Relaxed structures: I-42d MgGeAs2(110) on P63/mmc InSe(0001)

3 cells of MgGeAs2(110) on 10 of InSe(0001), with [1-11] along [1-100]; the film is strained by +3.7% and −3.0% in the plane and −0.8% along its normal. The learned potential PET-MAD placed the film on the substrate, for up to three pairs of terminations. DFT then relaxed up to 6 Å on each side of the interface, with the rest of the substrate held and the rest of the film rigid, and the same atoms of each slab alone.

The interface (66 As, 33 Ge, 60 In, 33 Mg and 60 Se atoms), relaxed in r2SCAN+rVV10:
252
Lattice="0 6.9726 0 -20.1282 0 0 0 0 60.48" pbc="T T F"
Se -20.122 2.33 6.812
Se -16.096 2.33 6.812
Se -12.07 2.33 6.812
Se -8.045 2.33 6.812
Se -4.019 2.33 6.812
Se -18.109 5.816 6.812
Se -14.083 5.816 6.812
Se -10.058 5.816 6.812
Se -6.032 5.816 6.812
Se -2.006 5.816 6.812
In -18.11 1.17 8.082
In -14.084 1.17 8.082
In -10.058 1.17 8.082
In -6.033 1.17 8.082
In -2.007 1.17 8.082
In -20.122 4.656 8.082
In -16.097 4.656 8.082
In -12.071 4.656 8.082
In -8.045 4.656 8.082
In -4.02 4.656 8.082
In -18.115 1.162 10.88
In -14.09 1.162 10.88
In -10.064 1.162 10.88
In -6.038 1.162 10.88
In -2.013 1.162 10.88
In -16.102 4.648 10.88
In -12.077 4.648 10.88
In -8.051 4.648 10.88
In -4.026 4.648 10.88
In 0 4.648 10.88
Se -16.102 2.324 12.147
Se -12.077 2.324 12.147
Se -8.051 2.324 12.147
Se -4.026 2.324 12.147
Se 0 2.324 12.147
Se -18.115 5.81 12.147
Se -14.09 5.81 12.147
Se -10.064 5.81 12.147
Se -6.038 5.81 12.147
Se -2.013 5.81 12.147
Se -18.115 1.162 15.276
Se -14.09 1.162 15.276
Se -10.064 1.162 15.276
Se -6.038 1.162 15.276
Se -2.013 1.162 15.276
Se -16.102 4.648 15.276
Se -12.077 4.648 15.276
Se -8.051 4.648 15.276
Se -4.026 4.648 15.276
Se 0 4.648 15.276
In -16.102 2.324 16.544
In -12.077 2.324 16.544
In -8.051 2.324 16.544
In -4.026 2.324 16.544
In 0 2.324 16.544
In -18.115 5.81 16.544
In -14.09 5.81 16.544
In -10.064 5.81 16.544
In -6.038 5.81 16.544
In -2.013 5.81 16.544
In -16.102 2.324 19.335
In -12.077 2.324 19.335
In -8.051 2.324 19.335
In -4.026 2.324 19.335
In 0 2.324 19.335
In -18.115 5.81 19.335
In -14.09 5.81 19.335
In -10.064 5.81 19.335
In -6.038 5.81 19.335
In -2.013 5.81 19.335
Se -18.115 1.162 20.603
Se -14.09 1.162 20.603
Se -10.064 1.162 20.603
Se -6.038 1.162 20.603
Se -2.013 1.162 20.603
Se -16.102 4.648 20.603
Se -12.077 4.648 20.603
Se -8.051 4.648 20.603
Se -4.026 4.648 20.603
Se 0 4.648 20.603
Se -16.102 2.324 23.732
Se -12.077 2.324 23.732
Se -8.051 2.324 23.732
Se -4.026 2.324 23.732
Se 0 2.324 23.732
Se -18.115 5.81 23.732
Se -14.09 5.81 23.732
Se -10.064 5.81 23.732
Se -6.038 5.81 23.732
Se -2.013 5.81 23.732
In -18.115 1.159 24.975
In -14.091 1.164 24.99
In -10.061 1.164 24.992
In -6.043 1.167 25.006
In -2.012 1.157 25.019
In -16.098 4.645 24.995
In -8.052 4.647 25.015
In -4.022 4.648 24.998
In -12.082 4.651 24.973
In -0.002 4.652 24.997
In -18.088 1.143 27.734
In -12.098 4.684 27.734
In -2.01 1.136 27.832
In -14.094 1.167 27.766
In -10.064 1.189 27.774
In -6.058 1.174 27.809
In -20.125 4.634 27.785
In -16.077 4.627 27.776
In -4.014 4.643 27.789
In -8.065 4.657 27.824
Se -20.081 2.304 29.02
Se -16.113 2.295 29.04
Se -12.083 2.367 29
Se -18.088 5.795 29.014
Se -14.088 5.832 29.042
Se -10.111 5.831 29.027
Se -8.076 2.334 29.109
Se -4.031 2.321 29.071
Se -6.022 5.815 29.056
Se -2.005 5.771 29.103
As -1.853 1.688 32.013
As -15.234 3.995 32.024
As -8.506 6.325 31.986
As -5.447 4.065 32.345
As -12.162 1.708 32.386
As -18.894 6.405 32.387
Mg -9.519 1.626 32.669
Mg -2.824 3.978 32.678
Mg -16.267 6.256 32.729
Ge -19.867 1.58 32.896
Ge -13.118 3.872 32.894
Ge -6.401 6.216 32.884
As -5.17 0.692 34.338
As -18.601 3.029 34.324
As -11.868 5.32 34.34
Mg -2.564 0.767 34.38
Mg -15.981 3.057 34.376
Mg -9.254 5.406 34.352
Ge -12.706 0.63 34.495
Ge -6 2.976 34.455
Ge -19.441 5.309 34.489
As -15.148 0.626 34.626
As -8.442 2.961 34.603
As -1.749 5.295 34.622
As -11.799 1.761 36.468
As -5.102 4.087 36.451
As -18.517 6.423 36.466
Ge -9.363 1.846 36.573
Mg -19.396 1.879 36.567
Mg -12.69 4.184 36.576
Ge -2.667 4.171 36.581
Ge -16.081 6.49 36.584
As -8.593 6.514 36.647
Mg -5.981 6.515 36.573
As -1.881 1.874 36.658
As -15.306 4.188 36.651
As -15.293 0.71 38.548
As -8.584 3.034 38.548
As -1.874 5.358 38.548
Mg -12.703 0.708 38.646
Mg -5.993 3.032 38.646
Mg -19.412 5.356 38.646
Ge -2.642 0.682 38.657
Ge -16.06 3.006 38.657
Ge -9.351 5.33 38.657
As -5.079 0.622 38.758
As -18.497 2.947 38.758
As -11.788 5.271 38.758
As -1.724 1.786 40.632
As -15.143 4.111 40.632
As -8.434 6.435 40.632
Ge -19.415 1.843 40.734
Mg -9.349 1.87 40.743
Ge -12.706 4.168 40.734
Mg -2.64 4.194 40.743
Mg -16.059 6.518 40.743
Ge -5.996 6.492 40.734
As -11.939 1.872 40.842
As -5.23 4.196 40.842
As -18.649 6.52 40.842
As -5.229 0.71 42.719
As -18.648 3.034 42.719
As -11.938 5.358 42.719
Ge -12.706 0.682 42.828
Mg -2.639 0.708 42.817
Mg -16.057 3.032 42.817
Ge -5.996 3.006 42.828
Ge -19.415 5.33 42.828
Mg -9.348 5.356 42.817
As -15.143 0.622 42.929
As -8.433 2.947 42.929
As -1.724 5.271 42.929
As -11.789 1.786 44.804
As -5.079 4.111 44.804
As -18.498 6.435 44.804
Ge -9.351 1.843 44.905
Mg -19.413 1.87 44.914
Mg -12.704 4.194 44.914
Ge -2.642 4.168 44.905
Ge -16.06 6.492 44.905
Mg -5.995 6.518 44.914
As -1.875 1.872 45.013
As -15.294 4.196 45.013
As -8.585 6.52 45.013
As -15.293 0.71 46.89
As -8.584 3.034 46.89
As -1.874 5.358 46.89
Mg -12.703 0.708 46.989
Ge -2.642 0.682 47
Ge -16.06 3.006 47
Mg -5.993 3.032 46.989
Ge -9.351 5.33 47
Mg -19.412 5.356 46.989
As -5.079 0.622 47.1
As -18.497 2.947 47.1
As -11.788 5.271 47.1
As -1.728 1.776 49.008
As -15.147 4.1 49.008
As -8.438 6.424 49.008
Ge -19.408 1.818 49.062
Mg -9.362 1.88 49.079
Ge -12.698 4.143 49.062
Mg -2.653 4.205 49.079
Mg -16.072 6.529 49.079
Ge -5.989 6.467 49.062
As -11.955 1.839 49.193
As -5.246 4.163 49.193
As -18.665 6.487 49.193
As -5.196 0.71 51.019
As -18.614 3.034 51.019
As -11.905 5.358 51.019
Ge -12.761 0.65 51.195
Ge -6.052 2.975 51.195
Ge -19.471 5.299 51.195
As -15.205 0.647 51.309
Mg -2.609 0.771 51.297
As -8.495 2.971 51.309
Mg -16.028 3.095 51.297
As -1.786 5.296 51.309
Mg -9.318 5.419 51.297
Ge -9.513 1.348 52.776
Ge -2.804 3.673 52.776
Ge -16.223 5.997 52.776
Mg -19.628 1.586 52.883
Mg -12.919 3.91 52.883
Mg -6.21 6.234 52.883
As -11.866 1.533 53.291
As -5.157 3.857 53.291
As -18.576 6.181 53.291
As -1.933 1.753 53.673
As -15.352 4.077 53.673
As -8.642 6.401 53.673

The strained slab of I-42d MgGeAs2(110) alone (66 As, 33 Ge and 33 Mg atoms), relaxed in r2SCAN+rVV10:
132
Lattice="0 6.9726 0 -20.1282 0 0 0 0 35.84" pbc="T T F"
As -1.819 1.669 7.067
As -15.238 3.993 7.067
As -8.529 6.318 7.067
As -12.154 1.725 7.464
As -5.444 4.05 7.466
As -18.862 6.373 7.465
Mg -9.544 1.582 7.857
Mg -2.834 3.906 7.858
Mg -16.253 6.23 7.858
Ge -19.838 1.554 7.958
Ge -13.129 3.879 7.958
Ge -6.42 6.204 7.958
As -5.177 0.67 9.428
Mg -2.558 0.745 9.439
As -18.596 2.994 9.428
Mg -15.977 3.07 9.439
As -11.887 5.319 9.428
Mg -9.269 5.394 9.439
Ge -12.709 0.635 9.564
Ge -6 2.958 9.565
Ge -19.418 5.283 9.564
As -15.147 0.638 9.725
As -8.438 2.963 9.725
As -1.728 5.286 9.726
As -11.805 1.759 11.55
As -5.096 4.083 11.55
As -18.515 6.407 11.55
Ge -9.369 1.841 11.68
Mg -19.401 1.861 11.67
As -1.888 1.861 11.738
As -15.307 4.186 11.738
Mg -12.692 4.185 11.67
Ge -2.659 4.165 11.68
Ge -16.078 6.49 11.68
As -8.598 6.51 11.738
Mg -5.983 6.509 11.67
As -15.293 0.71 13.643
As -8.583 3.034 13.643
As -1.874 5.359 13.643
Mg -12.702 0.708 13.741
Mg -5.993 3.032 13.741
Mg -19.412 5.356 13.741
Ge -2.641 0.682 13.752
Ge -16.06 3.006 13.752
Ge -9.35 5.33 13.752
As -5.078 0.623 13.853
As -18.497 2.947 13.853
As -11.787 5.271 13.853
As -1.724 1.786 15.728
As -15.143 4.111 15.728
As -8.433 6.435 15.728
Ge -19.415 1.844 15.829
Mg -9.349 1.87 15.838
Ge -12.705 4.168 15.829
Mg -2.639 4.194 15.838
Mg -16.058 6.518 15.838
Ge -5.996 6.492 15.829
As -11.939 1.872 15.937
As -5.229 4.196 15.937
As -18.648 6.52 15.937
As -5.229 0.71 17.814
As -18.647 3.034 17.814
As -11.938 5.359 17.814
Ge -12.705 0.682 17.924
Mg -2.638 0.708 17.913
Mg -16.057 3.032 17.913
Ge -5.996 3.006 17.924
Ge -19.414 5.33 17.924
Mg -9.348 5.356 17.913
As -15.142 0.623 18.024
As -8.433 2.947 18.024
As -1.723 5.271 18.024
As -11.788 1.786 19.899
As -5.079 4.111 19.899
As -18.497 6.435 19.899
Ge -9.35 1.844 20
Mg -19.413 1.87 20.009
Mg -12.703 4.194 20.009
Ge -2.641 4.168 20
Ge -16.06 6.492 20
Mg -5.994 6.518 20.009
As -1.875 1.872 20.109
As -15.293 4.196 20.109
As -8.584 6.52 20.109
As -15.293 0.71 21.985
As -8.583 3.034 21.985
As -1.874 5.358 21.985
Mg -12.702 0.708 22.084
Ge -2.641 0.682 22.095
Ge -16.06 3.006 22.095
Mg -5.993 3.032 22.084
Ge -9.35 5.33 22.095
Mg -19.412 5.356 22.084
As -5.078 0.623 22.196
As -18.497 2.947 22.196
As -11.787 5.271 22.196
As -1.728 1.776 24.103
As -15.146 4.1 24.103
As -8.437 6.424 24.103
Ge -19.407 1.818 24.157
Mg -9.362 1.88 24.174
Ge -12.698 4.143 24.157
Mg -2.652 4.205 24.174
Mg -16.071 6.529 24.174
Ge -5.989 6.467 24.157
As -11.955 1.839 24.288
As -5.245 4.163 24.288
As -18.664 6.487 24.288
As -5.195 0.71 26.114
As -18.614 3.034 26.114
As -11.904 5.358 26.114
Ge -12.761 0.651 26.29
Ge -6.051 2.975 26.29
Ge -19.47 5.299 26.29
As -15.204 0.647 26.404
Mg -2.608 0.771 26.393
As -8.495 2.971 26.404
Mg -16.027 3.095 26.393
As -1.786 5.296 26.404
Mg -9.318 5.42 26.393
Ge -9.513 1.349 27.871
Ge -2.804 3.673 27.871
Ge -16.222 5.997 27.871
Mg -19.628 1.586 27.978
Mg -12.918 3.91 27.978
Mg -6.209 6.234 27.978
As -11.866 1.533 28.387
As -5.156 3.857 28.387
As -18.575 6.181 28.387
As -1.932 1.753 28.768
As -15.351 4.077 28.768
As -8.642 6.401 28.768
